Relaxed point defects in KHoO2 (R-3m)

Each is one defect in a periodic cell, named by the atoms that it adds and removes. Nearby atoms may have rearranged, and its site needn't be the most stable one. Unless it was free, the lattice is the bulk crystal's, which may come from another functional.

Ta in place of one Ho atom (Ho15K16O32Ta, charge +2), loosely relaxed in r2SCAN:
64
Lattice="6.8589 -3.96 -6.1884 0 7.92 -6.1884 6.8589 3.96 6.1884" pbc="T T T"
O 6.859 1.976 -10.409
O 5.141 4.949 -10.407
O 8.576 4.949 -10.407
Ho 6.858 5.934 -9.29
O 6.859 3.958 -8.146
K 6.856 1.97 -6.214
K 5.136 4.945 -6.213
K 8.577 4.948 -6.209
K 3.401 7.916 -6.192
K 6.858 7.914 -6.194
O 3.459 0.025 -4.238
O 6.858 0.034 -4.213
O 10.254 0.027 -4.238
O 1.754 2.982 -4.237
O 11.959 2.982 -4.238
O 5.361 3.092 -4.173
O 8.356 3.087 -4.178
O 6.854 5.691 -4.18
O 3.46 5.92 -4.215
O 10.257 5.921 -4.215
O 5.152 8.864 -4.237
O 8.564 8.862 -4.237
Ho 5.129 0.965 -3.096
Ho 8.586 0.966 -3.094
Ho 3.403 3.96 -3.095
Ta 6.863 3.96 -3.111
Ho 10.304 3.96 -3.095
Ho 1.711 6.928 -3.102
Ho 5.132 6.946 -3.094
Ho 8.582 6.941 -3.095
Ho 12.006 6.929 -3.102
O 5.15 -0.951 -1.955
O 8.565 -0.951 -1.955
O 3.459 1.997 -1.979
O 10.258 1.996 -1.979
O 6.853 2.238 -2.025
O 5.367 4.816 -2.023
O 8.351 4.818 -2.017
O 1.752 4.933 -1.955
O 11.96 4.933 -1.956
O 3.46 7.891 -1.956
O 6.858 7.883 -1.979
O 10.254 7.889 -1.958
K 10.314 -0.002 -0.004
K 1.699 2.943 -0.003
K 12.014 2.945 -0.003
K 5.134 2.961 0.021
K 8.577 2.959 0.018
K 3.431 5.936 -0.009
K 6.857 5.945 0.02
K 10.285 5.935 -0.005
K 5.157 8.93 -0.003
K 8.558 8.93 -0.004
O 6.859 3.957 1.95
Ho 3.429 1.978 3.092
Ho 6.859 1.983 3.099
Ho 10.288 1.977 3.09
Ho 5.149 4.945 3.098
Ho 8.568 4.945 3.098
Ho 6.855 7.921 3.089
O 5.14 2.966 4.212
O 8.577 2.966 4.212
O 6.857 5.945 4.212
K 6.858 3.958 6.182

Ta in place of one Ho atom (Ho15K16O32Ta, atomic moments summing to 1.5 μB), loosely relaxed in r2SCAN:
64
Lattice="6.8589 -3.96 -6.1884 0 7.92 -6.1884 6.8589 3.96 6.1884" pbc="T T T"
O 6.857 1.978 -10.422
O 5.144 4.951 -10.417
O 8.571 4.952 -10.42
O 6.857 3.961 -8.154
K 5.169 4.928 -6.17
K 8.54 4.923 -6.164
K 3.418 7.916 -6.192
K 6.857 7.914 -6.191
K 10.292 7.912 -6.19
K 6.861 2.036 -6.144
O 3.444 0.012 -4.24
O 6.858 0.01 -4.24
O 10.276 0.007 -4.24
O 1.722 2.965 -4.241
O 5.184 3.014 -4.197
O 8.548 3 -4.202
O 12 2.965 -4.242
O 6.853 5.833 -4.206
O 3.436 5.937 -4.243
O 10.278 5.935 -4.239
O 5.146 8.885 -4.241
O 8.569 8.885 -4.238
Ho 6.859 -1.974 -3.093
Ho 1.719 0.995 -3.099
Ho 5.152 1.009 -3.105
Ho 8.566 1.014 -3.11
Ho 11.995 0.994 -3.1
Ho 10.267 3.95 -3.102
Ho 3.448 3.958 -3.092
Ta 6.857 3.957 -3.098
Ho 1.719 6.923 -3.096
Ho 5.153 6.905 -3.084
Ho 8.56 6.907 -3.089
Ho 11.998 6.922 -3.094
Ho 6.854 9.891 -3.106
O 5.146 -0.969 -1.955
O 8.57 -0.971 -1.957
O 3.437 1.978 -1.95
O 6.862 2.08 -1.99
O 5.166 4.915 -1.995
O 8.53 4.9 -2.001
O 11.995 4.948 -1.956
O 1.718 4.951 -1.953
O 3.439 7.908 -1.956
O 6.858 7.909 -1.953
O 10.27 7.906 -1.957
O 10.282 1.976 -1.946
K 6.854 5.88 -0.053
K 1.711 2.973 -0.008
K 5.173 2.99 -0.031
K 8.545 2.985 -0.026
K 12.006 2.972 -0.007
K 3.428 5.936 -0.003
K 10.285 5.935 -0.007
K 5.141 8.898 0.001
K 8.568 8.9 0.002
K 6.856 11.874 -0.001
O 6.859 3.957 1.96
Ho 3.431 1.978 3.089
Ho 10.287 1.981 3.09
Ho 6.86 7.915 3.093
O 5.145 2.965 4.226
O 8.568 2.964 4.222
O 6.857 5.933 4.23

Ta in place of one Ho atom (Ho15K16O32Ta, charge -2, atomic moments summing to 1.5 μB), relaxed in r2SCAN:
64
Lattice="6.8589 -3.96 -6.1884 0 7.92 -6.1884 6.8589 3.96 6.1884" pbc="T T T"
O 6.859 1.971 -10.444
O 5.138 4.945 -10.435
O 8.576 4.943 -10.44
O 6.857 3.961 -8.158
K 3.452 7.917 -6.191
K 10.263 7.916 -6.193
K 6.86 2.026 -6.143
K 5.185 4.92 -6.142
K 8.532 4.918 -6.146
O 5.134 2.949 -4.266
O 8.583 2.95 -4.261
O 6.859 5.95 -4.274
O 3.424 -0.007 -4.243
O 6.857 -0.007 -4.248
O 10.294 -0.008 -4.243
O 1.709 2.955 -4.237
O 12.007 2.954 -4.24
O 3.431 5.934 -4.248
O 10.282 5.934 -4.248
O 5.144 8.908 -4.236
O 8.572 8.906 -4.24
Ho 6.859 -1.975 -3.094
Ho 1.721 0.992 -3.103
Ho 5.172 1.033 -3.1
Ho 8.543 1.031 -3.101
Ho 11.994 0.994 -3.102
Ho 3.483 3.957 -3.098
Ta 6.858 3.958 -3.098
Ho 10.234 3.958 -3.097
Ho 1.721 6.923 -3.092
Ho 5.171 6.882 -3.095
Ho 8.544 6.884 -3.094
Ho 11.993 6.921 -3.093
Ho 3.425 9.896 -3.098
Ho 6.86 9.89 -3.102
O 5.144 -0.992 -1.957
O 8.57 -0.991 -1.956
O 1.708 4.96 -1.956
O 12.007 4.96 -1.956
O 3.422 7.921 -1.95
O 10.293 7.922 -1.95
O 3.432 1.98 -1.947
O 6.856 1.966 -1.922
O 10.282 1.981 -1.947
O 5.133 4.964 -1.934
O 8.582 4.966 -1.93
O 6.857 7.92 -1.947
K 5.182 2.996 -0.051
K 8.531 2.996 -0.051
K 6.856 -0.003 -0.004
K 1.727 2.993 -0.005
K 11.988 2.991 -0.008
K 3.427 5.935 -0.004
K 6.856 5.888 -0.05
K 10.287 5.936 -0.004
K 5.129 8.88 0
K 8.584 8.88 -0.001
K 6.855 11.875 -0.004
O 6.856 3.954 1.963
Ho 10.285 1.977 3.091
Ho 6.857 7.917 3.091
O 5.137 2.969 4.241
O 8.576 2.971 4.243
O 6.858 5.943 4.25

Ta in place of one Ho atom (Ho15K16O32Ta, charge -4), relaxed in r2SCAN:
64
Lattice="6.8589 -3.96 -6.1884 0 7.92 -6.1884 6.8589 3.96 6.1884" pbc="T T T"
O 6.848 1.977 -10.46
O 5.129 4.958 -10.455
O 8.567 4.958 -10.453
O 6.848 3.967 -8.176
K 8.598 -0.928 -6.19
K 10.274 1.988 -6.192
K 11.962 4.895 -6.193
K 6.852 2.054 -6.137
K 5.193 4.921 -6.128
K 8.507 4.919 -6.133
O 5.09 2.945 -4.36
O 6.853 6.005 -4.373
O 6.85 0.007 -4.269
O 8.597 2.955 -4.343
O 3.412 5.945 -4.278
O 10.282 5.943 -4.278
O 3.399 0.002 -4.232
O 10.298 0.005 -4.226
O 1.687 2.952 -4.24
O 12.007 2.954 -4.235
O 5.144 8.938 -4.233
O 8.557 8.935 -4.236
Ho 10.28 -1.981 -3.098
Ho 6.848 -1.948 -3.091
Ho 1.727 1.006 -3.103
Ho 11.974 1.008 -3.101
Ho 5.197 1.112 -3.094
Ho 8.5 1.105 -3.094
Ho 3.545 3.966 -3.097
Ta 6.835 3.982 -3.098
Ho 10.16 3.969 -3.098
Ho 13.711 3.97 -3.098
Ho 5.202 6.809 -3.1
Ho 8.496 6.814 -3.1
Ho 1.729 6.917 -3.091
Ho 11.972 6.918 -3.092
Ho 6.853 9.875 -3.104
O 5.141 -1.004 -1.964
O 8.554 -1.004 -1.964
O 1.689 4.975 -1.95
O 12.006 4.975 -1.955
O 3.395 7.926 -1.96
O 10.301 7.926 -1.964
O 3.416 1.981 -1.92
O 10.276 1.987 -1.922
O 6.851 7.926 -1.927
O 6.85 1.937 -1.843
O 5.084 4.978 -1.826
O 8.607 4.974 -1.84
K 5.191 3.008 -0.063
K 8.503 3.009 -0.063
K 6.847 5.878 -0.062
K 3.484 0.006 0.001
K 6.841 0.009 -0.005
K 10.212 0.004 -0.006
K 13.703 0.006 -0.007
K 11.96 3.03 -0.005
K 10.272 5.95 -0.005
K 8.592 8.857 -0.003
O 6.848 3.964 1.98
Ho 10.277 1.983 3.092
O 5.128 2.969 4.259
O 8.57 2.971 4.26
O 6.85 5.958 4.262

Ta in place of one Ho atom (Ho15K16O32Ta, charge -3, atomic moments summing to 0.7 μB), loosely relaxed in r2SCAN:
64
Lattice="6.8589 -3.96 -6.1884 0 7.92 -6.1884 6.8589 3.96 6.1884" pbc="T T T"
O 6.852 1.971 -10.447
O 5.134 4.958 -10.448
O 8.574 4.958 -10.45
O 6.849 3.968 -8.168
K 8.578 -0.958 -6.191
K 6.851 2.034 -6.151
K 10.278 1.986 -6.19
K 11.978 4.928 -6.192
K 5.184 4.928 -6.143
K 8.52 4.927 -6.148
O 1.703 2.968 -4.253
O 5.125 2.962 -4.286
O 8.576 2.964 -4.29
O 3.426 5.936 -4.252
O 6.853 5.963 -4.283
O 3.416 0 -4.241
O 6.855 0.007 -4.245
O 10.289 -0.001 -4.241
O 12.004 2.969 -4.247
O 10.281 5.933 -4.248
O 5.138 8.923 -4.247
O 8.567 8.923 -4.246
Ho 6.858 -1.964 -3.095
Ho 10.279 -1.976 -3.096
Ho 1.719 1.006 -3.105
Ho 5.164 1.047 -3.098
Ho 11.981 1.004 -3.106
Ho 8.537 1.052 -3.099
Ho 3.483 3.965 -3.098
Ta 6.849 3.967 -3.099
Ho 10.215 3.96 -3.098
Ho 13.713 3.962 -3.095
Ho 1.719 6.926 -3.092
Ho 5.165 6.878 -3.1
Ho 8.538 6.881 -3.101
Ho 11.988 6.923 -3.092
Ho 6.851 9.889 -3.104
O 5.141 -0.996 -1.952
O 3.414 7.928 -1.955
O 6.848 7.921 -1.951
O 10.289 7.927 -1.956
O 8.562 -0.991 -1.946
O 3.423 1.993 -1.946
O 6.845 1.969 -1.917
O 10.273 1.992 -1.942
O 1.7 4.962 -1.946
O 5.118 4.968 -1.908
O 8.576 4.971 -1.911
O 11.999 4.959 -1.945
K 3.45 0.007 -0.007
K 6.846 0.007 -0.004
K 10.253 0.004 -0.002
K 13.707 0.004 -0.003
K 5.183 3.001 -0.048
K 8.514 3.003 -0.049
K 11.979 2.999 -0.003
K 6.848 5.896 -0.045
K 10.278 5.947 -0.005
K 8.577 8.888 -0.006
O 6.854 3.961 1.975
Ho 10.282 1.984 3.091
O 5.13 2.971 4.251
O 8.568 2.972 4.251
O 6.848 5.952 4.253

Ta in place of one Ho atom (Ho15K16O32Ta, charge -1, atomic moments summing to 2.2 μB), loosely relaxed in r2SCAN:
64
Lattice="6.8589 -3.96 -6.1884 0 7.92 -6.1884 6.8589 3.96 6.1884" pbc="T T T"
O 6.857 1.977 -10.433
O 5.142 4.948 -10.435
O 8.573 4.947 -10.433
O 6.86 3.958 -8.155
K 6.859 2.029 -6.143
K 5.19 4.922 -6.144
K 8.528 4.922 -6.144
O 3.432 5.935 -4.251
O 3.421 -0.001 -4.234
O 6.858 0 -4.25
O 10.295 0 -4.236
O 1.712 2.959 -4.236
O 5.128 2.958 -4.249
O 8.586 2.958 -4.248
O 12.004 2.959 -4.237
O 10.285 5.936 -4.249
O 6.858 5.957 -4.25
O 5.149 8.913 -4.236
O 8.567 8.912 -4.237
Ho 6.856 -1.975 -3.095
Ho 5.165 1.022 -3.097
Ho 8.55 1.02 -3.097
Ho 11.998 0.991 -3.098
Ho 3.467 3.96 -3.097
Ta 6.858 3.957 -3.098
Ho 10.248 3.959 -3.099
Ho 1.721 6.923 -3.095
Ho 5.161 6.892 -3.098
Ho 8.553 6.893 -3.099
Ho 11.996 6.926 -3.093
Ho 6.859 9.892 -3.097
Ho 10.289 9.894 -3.097
O 5.147 -0.997 -1.957
O 8.566 -0.998 -1.957
O 1.711 4.955 -1.956
O 12.003 4.956 -1.957
O 3.421 7.916 -1.957
O 10.293 7.914 -1.956
O 3.431 1.98 -1.949
O 6.857 1.959 -1.945
O 10.282 1.981 -1.948
O 5.13 4.956 -1.947
O 8.586 4.957 -1.947
O 6.857 7.912 -1.948
K 5.186 2.992 -0.051
K 8.527 2.992 -0.051
K 3.451 -0.002 -0.003
K 6.856 -0.003 -0.005
K 10.262 -0.003 -0.005
K 1.726 2.987 -0.003
K 11.988 2.987 -0.005
K 3.428 5.935 -0.005
K 6.856 5.886 -0.05
K 10.286 5.935 -0.003
K 5.13 8.885 -0.003
K 8.582 8.885 -0.002
O 6.857 3.956 1.959
Ho 3.427 1.977 3.091
Ho 8.575 4.949 3.089
Ho 6.857 7.92 3.091
O 5.14 2.966 4.238
O 8.576 2.965 4.239
O 6.857 5.942 4.239
K 6.857 3.955 6.181

Ta in place of one Ho atom (Ho15K16O32Ta, charge +1, atomic moments summing to 0.8 μB), loosely relaxed in r2SCAN:
64
Lattice="6.8589 -3.96 -6.1884 0 7.92 -6.1884 6.8589 3.96 6.1884" pbc="T T T"
O 6.857 1.976 -10.415
O 5.141 4.946 -10.413
O 8.574 4.947 -10.41
O 6.859 3.958 -8.142
K 6.858 2.015 -6.158
K 5.171 4.928 -6.162
K 8.543 4.928 -6.16
K 6.858 7.915 -6.191
O 3.441 0.015 -4.247
O 6.858 0.011 -4.233
O 10.272 0.015 -4.247
O 1.732 2.97 -4.247
O 11.984 2.97 -4.245
O 3.439 5.932 -4.235
O 10.278 5.932 -4.235
O 5.149 8.885 -4.245
O 8.567 8.887 -4.244
O 5.26 3.037 -4.145
O 8.455 3.036 -4.145
O 6.857 5.789 -4.14
Ho 3.431 -1.979 -3.097
Ho 6.855 -1.983 -3.101
Ho 5.134 0.97 -3.098
Ho 8.581 0.971 -3.097
Ho 3.408 3.96 -3.097
Ta 6.857 3.956 -3.097
Ho 10.306 3.961 -3.099
Ho 1.71 6.923 -3.1
Ho 5.13 6.94 -3.094
Ho 8.585 6.94 -3.096
Ho 12.005 6.926 -3.098
O 6.856 2.125 -2.053
O 3.44 1.985 -1.962
O 10.277 1.985 -1.964
O 5.26 4.876 -2.049
O 8.453 4.876 -2.049
O 3.439 7.904 -1.95
O 6.858 7.905 -1.967
O 10.273 7.904 -1.95
O 5.15 -0.972 -1.946
O 8.565 -0.975 -1.948
O 1.732 4.943 -1.945
O 11.984 4.943 -1.947
K 3.412 -0.003 -0.004
K 10.3 -0.002 -0.006
K 1.705 2.953 -0.004
K 5.17 2.984 -0.031
K 8.544 2.983 -0.034
K 12.008 2.954 -0.002
K 3.428 5.938 -0.005
K 6.856 5.901 -0.039
K 10.286 5.937 -0.006
K 5.15 8.916 -0.004
K 8.563 8.917 -0.003
O 6.859 3.959 1.945
Ho 3.43 1.981 3.09
Ho 6.857 1.983 3.093
Ho 5.147 4.943 3.094
Ho 8.57 4.947 3.096
Ho 6.86 7.92 3.091
O 5.141 2.966 4.22
O 8.574 2.966 4.218
O 6.857 5.94 4.218
K 6.857 3.957 6.184

Ta in place of one Ho atom (Ho15K16O32Ta, charge +2), relaxed in HSE06:
64
Lattice="6.8589 -3.96 -6.1884 0 7.92 -6.1884 6.8589 3.96 6.1884" pbc="T T T"
O 6.857 1.972 -10.397
O 5.139 4.949 -10.397
O 8.576 4.949 -10.397
Ho 6.857 5.933 -9.291
O 6.857 3.958 -8.157
K 6.857 1.971 -6.209
K 5.137 4.949 -6.208
K 8.577 4.949 -6.208
K 6.858 7.914 -6.19
O 3.461 0.027 -4.228
O 6.858 0.031 -4.202
O 10.253 0.026 -4.229
O 1.755 2.98 -4.228
O 11.961 2.98 -4.228
O 5.365 3.095 -4.166
O 8.349 3.095 -4.166
O 6.857 5.68 -4.166
O 3.457 5.921 -4.203
O 10.258 5.92 -4.203
O 5.15 8.864 -4.229
O 8.565 8.865 -4.228
Ho 5.134 0.97 -3.097
Ho 8.582 0.969 -3.098
Ho 3.407 3.958 -3.098
Ta 6.856 3.956 -3.095
Ho 10.307 3.958 -3.098
Ho 1.709 6.929 -3.102
Ho 5.133 6.943 -3.097
Ho 8.583 6.944 -3.098
Ho 12.005 6.929 -3.102
O 5.15 -0.949 -1.966
O 8.565 -0.949 -1.967
O 3.457 1.995 -1.993
O 10.258 1.995 -1.994
O 6.857 2.234 -2.027
O 5.363 4.819 -2.027
O 8.351 4.819 -2.029
O 1.755 4.932 -1.966
O 11.961 4.932 -1.967
O 3.461 7.89 -1.968
O 6.858 7.884 -1.994
O 10.253 7.89 -1.967
K 3.407 -0.002 -0.004
K 10.308 -0.002 -0.004
K 1.703 2.948 -0.003
K 12.012 2.948 -0.003
K 5.138 2.964 0.014
K 8.576 2.964 0.014
K 3.428 5.938 -0.004
K 6.858 5.942 0.013
K 10.287 5.937 -0.004
K 5.154 8.925 -0.003
K 8.561 8.925 -0.003
O 6.858 3.957 1.961
Ho 3.428 1.978 3.09
Ho 6.857 1.983 3.095
Ho 10.287 1.979 3.091
Ho 5.147 4.944 3.095
Ho 8.568 4.944 3.096
Ho 6.858 7.917 3.09
O 5.139 2.965 4.203
O 8.575 2.965 4.203
O 6.857 5.942 4.203
K 6.857 3.957 6.185

Ta in place of one Ho atom (Ho15K16O32Ta, charge +1, atomic moments summing to 0.8 μB), relaxed in HSE06:
64
Lattice="6.8589 -3.96 -6.1884 0 7.92 -6.1884 6.8589 3.96 6.1884" pbc="T T T"
O 6.857 1.976 -10.402
O 5.142 4.948 -10.401
O 8.573 4.948 -10.4
O 6.858 3.958 -8.151
K 6.857 2.002 -6.173
K 5.161 4.934 -6.174
K 8.553 4.935 -6.174
K 6.858 7.916 -6.192
O 3.448 0.016 -4.234
O 6.858 0.013 -4.219
O 10.267 0.016 -4.234
O 1.739 2.974 -4.234
O 11.977 2.974 -4.233
O 3.441 5.93 -4.22
O 10.274 5.93 -4.22
O 5.149 8.88 -4.234
O 8.566 8.88 -4.234
O 5.268 3.041 -4.144
O 8.447 3.04 -4.145
O 6.857 5.784 -4.141
Ho 6.857 -1.983 -3.097
Ho 5.139 0.981 -3.099
Ho 8.576 0.982 -3.098
Ho 3.421 3.958 -3.098
Ta 6.858 3.957 -3.098
Ho 10.293 3.958 -3.098
Ho 1.712 6.926 -3.096
Ho 5.138 6.932 -3.096
Ho 8.577 6.932 -3.096
Ho 12.003 6.927 -3.096
O 6.857 2.131 -2.055
O 8.446 4.874 -2.05
O 5.148 -0.966 -1.96
O 8.566 -0.966 -1.961
O 3.441 1.985 -1.975
O 10.274 1.985 -1.975
O 1.738 4.94 -1.96
O 5.268 4.874 -2.05
O 11.977 4.94 -1.961
O 3.447 7.9 -1.961
O 6.858 7.903 -1.977
O 10.267 7.9 -1.961
K 3.413 -0.003 -0.003
K 10.301 -0.003 -0.004
K 1.705 2.954 -0.004
K 5.161 2.978 -0.02
K 8.553 2.978 -0.021
K 12.009 2.955 -0.003
K 3.428 5.937 -0.004
K 6.857 5.912 -0.023
K 10.286 5.937 -0.005
K 5.15 8.918 -0.003
K 8.564 8.918 -0.002
O 6.858 3.957 1.955
Ho 3.429 1.978 3.09
Ho 6.857 1.979 3.09
Ho 10.288 1.978 3.09
Ho 5.145 4.945 3.09
Ho 8.57 4.946 3.091
Ho 6.858 7.918 3.091
O 5.141 2.966 4.207
O 8.573 2.965 4.206
O 6.857 5.939 4.206
K 6.857 3.957 6.185

Ta in place of one Ho atom (Ho15K16O32Ta, atomic moments summing to 1.5 μB), loosely relaxed in HSE06:
64
Lattice="6.8589 -3.96 -6.1884 0 7.92 -6.1884 6.8589 3.96 6.1884" pbc="T T T"
O 6.856 1.979 -10.416
O 5.141 4.951 -10.412
O 8.571 4.951 -10.413
O 6.855 3.963 -8.155
K 5.16 4.933 -6.168
K 8.544 4.924 -6.155
K 6.857 7.917 -6.191
K 10.288 7.914 -6.195
K 6.861 2.029 -6.144
O 3.441 0.009 -4.231
O 6.855 0.009 -4.227
O 10.282 0.004 -4.231
O 1.719 2.963 -4.232
O 5.19 3.016 -4.182
O 8.557 2.987 -4.195
O 12.001 2.962 -4.233
O 6.849 5.837 -4.189
O 3.43 5.939 -4.231
O 10.281 5.939 -4.23
O 5.148 8.894 -4.231
O 8.568 8.888 -4.231
Ho 6.859 -1.98 -3.095
Ho 5.148 1.003 -3.102
Ho 8.569 1.005 -3.109
Ho 3.444 3.961 -3.089
Ta 6.858 3.958 -3.098
Ho 10.27 3.954 -3.106
Ho 1.713 6.926 -3.093
Ho 5.146 6.91 -3.086
Ho 8.567 6.912 -3.094
Ho 12.002 6.924 -3.095
Ho 6.856 9.893 -3.1
O 5.148 -0.974 -1.963
O 8.566 -0.979 -1.963
O 3.434 1.976 -1.965
O 10.285 1.976 -1.964
O 6.866 2.078 -2.007
O 5.158 4.927 -2
O 8.525 4.899 -2.013
O 1.714 4.953 -1.962
O 11.995 4.952 -1.964
O 3.433 7.91 -1.963
O 6.86 7.904 -1.967
O 10.274 7.905 -1.964
K 6.853 5.884 -0.051
K 3.426 -0.001 -0.001
K 1.714 2.975 -0.006
K 5.17 2.99 -0.041
K 8.554 2.98 -0.027
K 12.005 2.973 -0.008
K 3.428 5.936 -0.003
K 10.286 5.936 -0.003
K 5.142 8.899 -0.001
K 8.568 8.901 0.001
K 6.857 11.876 -0.003
O 6.861 3.951 1.962
Ho 3.428 1.977 3.091
Ho 10.287 1.977 3.091
Ho 5.143 4.949 3.086
Ho 8.573 4.951 3.088
Ho 6.858 7.918 3.091
O 5.144 2.963 4.219
O 8.574 2.964 4.217
O 6.859 5.936 4.221

Ta in place of one Ho atom (Ho15K16O32Ta, charge -1, atomic moments summing to 2.2 μB), relaxed in HSE06:
64
Lattice="6.8589 -3.96 -6.1884 0 7.92 -6.1884 6.8589 3.96 6.1884" pbc="T T T"
O 6.857 1.976 -10.424
O 5.142 4.947 -10.424
O 8.573 4.947 -10.424
O 6.857 3.957 -8.165
K 6.858 2.027 -6.139
K 5.186 4.922 -6.139
K 8.529 4.922 -6.14
O 3.423 0 -4.227
O 6.858 0.001 -4.24
O 10.292 0 -4.228
O 1.714 2.962 -4.228
O 5.122 2.955 -4.244
O 8.592 2.956 -4.245
O 12.002 2.962 -4.228
O 3.431 5.935 -4.241
O 10.284 5.935 -4.241
O 6.858 5.962 -4.246
O 5.147 8.91 -4.227
O 8.568 8.91 -4.228
Ho 6.857 -1.974 -3.094
Ho 1.719 0.991 -3.101
Ho 5.168 1.029 -3.097
Ho 8.547 1.029 -3.097
Ho 11.995 0.991 -3.101
Ho 3.475 3.958 -3.097
Ta 6.858 3.958 -3.096
Ho 10.24 3.958 -3.097
Ho 1.721 6.922 -3.094
Ho 5.166 6.885 -3.097
Ho 8.549 6.885 -3.098
Ho 11.994 6.923 -3.094
Ho 6.858 9.889 -3.101
O 5.146 -0.995 -1.967
O 8.568 -0.995 -1.967
O 3.431 1.979 -1.956
O 10.284 1.979 -1.955
O 1.712 4.952 -1.966
O 12.002 4.952 -1.967
O 3.423 7.915 -1.967
O 6.857 7.914 -1.955
O 10.291 7.915 -1.967
O 6.857 1.953 -1.948
O 5.123 4.959 -1.949
O 8.593 4.96 -1.949
K 5.185 2.992 -0.055
K 8.529 2.992 -0.056
K 6.857 5.888 -0.055
K 3.448 -0.003 -0.003
K 6.857 -0.003 -0.004
K 10.266 -0.003 -0.003
K 1.723 2.984 -0.004
K 11.991 2.985 -0.004
K 3.427 5.937 -0.004
K 10.287 5.937 -0.003
K 5.133 8.889 -0.003
K 8.582 8.889 -0.003
O 6.858 3.957 1.969
Ho 3.428 1.977 3.09
Ho 10.287 1.977 3.09
Ho 6.858 7.917 3.09
O 5.141 2.967 4.229
O 8.574 2.967 4.229
O 6.857 5.939 4.229
K 6.857 3.956 6.184

Ta in place of one Ho atom (Ho15K16O32Ta, charge -2), loosely relaxed in HSE06:
64
Lattice="6.8589 -3.96 -6.1884 0 7.92 -6.1884 6.8589 3.96 6.1884" pbc="T T T"
O 6.849 1.981 -10.441
O 5.122 4.962 -10.431
O 8.565 4.955 -10.437
O 6.846 3.966 -8.177
K 8.592 -0.935 -6.189
K 10.277 1.985 -6.191
K 5.168 4.933 -6.158
K 11.965 4.904 -6.191
K 6.872 2.045 -6.132
K 8.522 4.903 -6.129
O 8.662 2.92 -4.365
O 5.194 2.983 -4.259
O 6.872 5.901 -4.273
O 3.419 0.013 -4.227
O 6.837 0.007 -4.242
O 10.293 0.002 -4.22
O 1.702 2.956 -4.225
O 12.004 2.963 -4.224
O 3.437 5.932 -4.246
O 10.273 5.951 -4.244
O 5.148 8.921 -4.22
O 8.557 8.909 -4.228
Ho 6.864 -1.967 -3.097
Ho 10.275 -1.974 -3.097
Ho 5.155 1.034 -3.095
Ho 11.966 1.01 -3.104
Ho 8.51 1.096 -3.127
Ho 3.52 3.972 -3.068
Ta 6.848 3.965 -3.097
Ho 10.176 3.959 -3.13
Ho 13.703 3.967 -3.098
Ho 5.185 6.833 -3.07
Ho 1.728 6.921 -3.086
Ho 8.54 6.898 -3.098
Ho 11.994 6.918 -3.098
O 5.139 -0.983 -1.97
O 8.548 -0.989 -1.972
O 3.421 1.981 -1.951
O 1.691 4.964 -1.973
O 11.991 4.975 -1.966
O 3.404 7.929 -1.976
O 6.856 7.923 -1.952
O 10.28 7.916 -1.968
O 6.826 2.029 -1.922
O 10.257 1.999 -1.95
O 8.503 4.947 -1.937
O 5.034 5.01 -1.832
K 5.174 3.026 -0.068
K 6.825 5.883 -0.066
K 3.458 0.015 0.012
K 6.848 0.004 -0.003
K 10.243 -0.006 -0.02
K 13.708 0.005 -0.005
K 8.529 2.998 -0.036
K 11.985 3.013 -0.02
K 10.278 5.945 -0.001
K 8.573 8.876 0.011
O 6.847 3.965 1.982
Ho 6.837 1.976 3.089
Ho 10.275 1.984 3.09
Ho 8.562 4.968 3.089
O 5.132 2.971 4.239
O 8.575 2.969 4.238
O 6.851 5.951 4.243

Ta in place of one Ho atom (Ho15K16O32Ta, charge -4), relaxed in HSE06:
64
Lattice="6.8589 -3.96 -6.1884 0 7.92 -6.1884 6.8589 3.96 6.1884" pbc="T T T"
O 6.847 1.971 -10.452
O 5.126 4.961 -10.454
O 8.571 4.962 -10.451
O 6.847 3.966 -8.198
K 8.603 -0.921 -6.195
K 10.271 1.99 -6.19
K 11.959 4.888 -6.197
K 6.849 2.066 -6.117
K 5.199 4.916 -6.108
K 8.496 4.914 -6.114
O 5.049 2.921 -4.377
O 8.637 2.933 -4.353
O 6.854 6.05 -4.398
O 6.851 0.009 -4.262
O 3.411 5.944 -4.271
O 10.282 5.939 -4.269
O 3.392 0 -4.221
O 10.303 0.003 -4.219
O 1.683 2.949 -4.23
O 12.011 2.952 -4.225
O 5.144 8.944 -4.227
O 8.555 8.942 -4.224
Ho 10.283 -1.982 -3.097
Ho 6.847 -1.947 -3.091
Ho 1.729 1.011 -3.102
Ho 11.971 1.008 -3.103
Ho 5.201 1.126 -3.093
Ho 8.496 1.115 -3.096
Ho 3.564 3.968 -3.098
Ta 6.826 3.993 -3.098
Ho 10.148 3.967 -3.099
Ho 13.712 3.964 -3.097
Ho 5.214 6.79 -3.1
Ho 8.482 6.799 -3.099
Ho 1.732 6.92 -3.092
Ho 11.967 6.923 -3.094
Ho 6.847 9.869 -3.104
O 5.144 -1.008 -1.974
O 8.553 -1.007 -1.976
O 1.681 4.981 -1.964
O 12.011 4.978 -1.969
O 3.388 7.929 -1.97
O 10.306 7.927 -1.972
O 3.418 1.981 -1.925
O 10.276 1.986 -1.927
O 6.851 7.927 -1.93
O 6.854 1.895 -1.832
O 5.039 4.999 -1.803
O 8.653 4.99 -1.825
K 5.2 3.014 -0.083
K 8.493 3.015 -0.079
K 6.847 5.866 -0.086
K 3.494 0.001 0
K 6.847 0.013 -0.004
K 10.202 0.001 -0.002
K 13.71 0.002 -0.003
K 11.958 3.04 -0.003
K 10.275 5.945 -0.003
K 8.599 8.851 -0.004
O 6.849 3.965 2.004
Ho 10.278 1.981 3.093
O 5.126 2.971 4.256
O 8.572 2.97 4.254
O 6.848 5.956 4.26
